Relaxed structures: NiAl(110) on KBr(110) (rock salt structure)

The metal film is strained to fit the substrate, and the learned potential PET-MAD placed it. DFT then relaxed the substrate's upper half and the film's two nearest planes, with the rest of the film rigid.

The substrate's slab alone (12 Br and 12 K atoms), relaxed in r2SCAN+rVV10:
24
Lattice="4.6221 6.5366 0 -9.2442 6.5366 0 0 0 27.3604" pbc="T T F"
Br -4.617 3.266 5.5
Br 0.005 3.266 5.5
K -4.625 6.532 5.529
K -0.003 6.532 5.529
K 4.619 6.532 5.529
Br -4.617 9.803 5.5
K -2.311 3.268 7.754
K 2.311 3.268 7.754
Br -6.933 6.537 7.754
Br -2.311 6.537 7.754
Br 2.311 6.537 7.754
K -2.311 9.805 7.754
Br 0 3.269 10.121
K -4.622 6.529 10.15
K 4.622 6.535 10.148
Br -4.618 9.798 10.117
Br 0 9.798 10.127
K -0.017 6.533 10.164
K -2.306 3.248 12.326
K -6.926 9.806 12.316
K -2.316 9.803 12.322
Br -6.934 6.535 12.403
Br -2.318 6.521 12.403
Br 2.308 6.538 12.396

The substrate's slab alone (12 Br and 12 K atoms), relaxed in r2SCAN+rVV10:
24
Lattice="4.6221 6.5366 0 -9.2442 6.5366 0 0 0 27.3604" pbc="T T F"
Br -4.617 3.266 5.5
Br 0.005 3.266 5.5
K -4.625 6.532 5.529
K -0.003 6.532 5.529
K 4.619 6.532 5.529
Br -4.617 9.803 5.5
K -2.311 3.268 7.754
K 2.311 3.268 7.754
Br -6.933 6.537 7.754
Br -2.311 6.537 7.754
Br 2.311 6.537 7.754
K -2.311 9.805 7.754
K 0 0 10.065
Br -4.622 3.268 10.065
Br 0 3.268 10.065
K -4.622 6.537 10.065
K 0 6.537 10.065
Br -4.622 9.805 10.065
K -2.313 3.263 12.29
Br -6.935 6.531 12.313
Br -2.313 6.531 12.313
Br 2.309 6.531 12.313
K -6.935 9.8 12.29
K -2.313 9.8 12.29

The strained film alone (32 Al and 32 Ni atoms), relaxed in r2SCAN+rVV10:
64
Lattice="4.6221 6.5366 0 -9.2442 6.5366 0 0 0 27.3604" pbc="T T F"
Al 1.898 2.958 14.447
Al -0.413 4.592 14.447
Al -2.724 6.226 14.447
Al 4.209 6.226 14.447
Al -5.035 7.861 14.447
Al 1.898 7.861 14.447
Al -0.413 9.495 14.447
Al -2.724 11.129 14.447
Ni -0.413 2.141 14.651
Ni -2.724 3.775 14.651
Ni -5.035 5.409 14.651
Ni 1.898 5.409 14.651
Ni -7.346 7.044 14.651
Ni -0.413 7.044 14.651
Ni -2.724 8.678 14.651
Ni -5.035 10.312 14.651
Al 0.742 1.323 16.564
Al -1.569 2.957 16.564
Ni 0.742 3.774 16.595
Al -3.88 4.591 16.564
Al 3.053 4.591 16.564
Ni -1.569 5.408 16.595
Al -6.191 6.225 16.564
Al 0.742 6.225 16.564
Ni -3.88 7.042 16.595
Ni 3.053 7.042 16.595
Al -1.569 7.859 16.564
Ni -6.191 8.676 16.595
Ni 0.742 8.677 16.595
Al -3.88 9.494 16.564
Ni -1.569 10.311 16.595
Ni -3.88 11.945 16.595
Ni -0.413 2.14 18.595
Al 1.898 2.957 18.595
Ni -2.724 3.774 18.595
Al -0.413 4.591 18.595
Ni -5.035 5.408 18.595
Ni 1.898 5.408 18.595
Al -2.724 6.225 18.595
Al 4.209 6.225 18.595
Ni -7.346 7.042 18.595
Ni -0.413 7.042 18.595
Al -5.035 7.859 18.595
Al 1.898 7.859 18.595
Ni -2.724 8.677 18.595
Al -0.413 9.493 18.595
Ni -5.035 10.311 18.595
Al -2.724 11.128 18.595
Al 0.742 1.323 20.616
Al -1.569 2.957 20.616
Ni 0.742 3.774 20.616
Al -3.88 4.591 20.616
Al 3.053 4.591 20.616
Ni -1.569 5.408 20.616
Al -6.191 6.225 20.616
Al 0.742 6.225 20.616
Ni -3.88 7.042 20.616
Ni 3.053 7.042 20.616
Al -1.569 7.859 20.616
Ni -6.191 8.676 20.616
Ni 0.742 8.677 20.616
Al -3.88 9.494 20.616
Ni -1.569 10.311 20.616
Ni -3.88 11.945 20.616
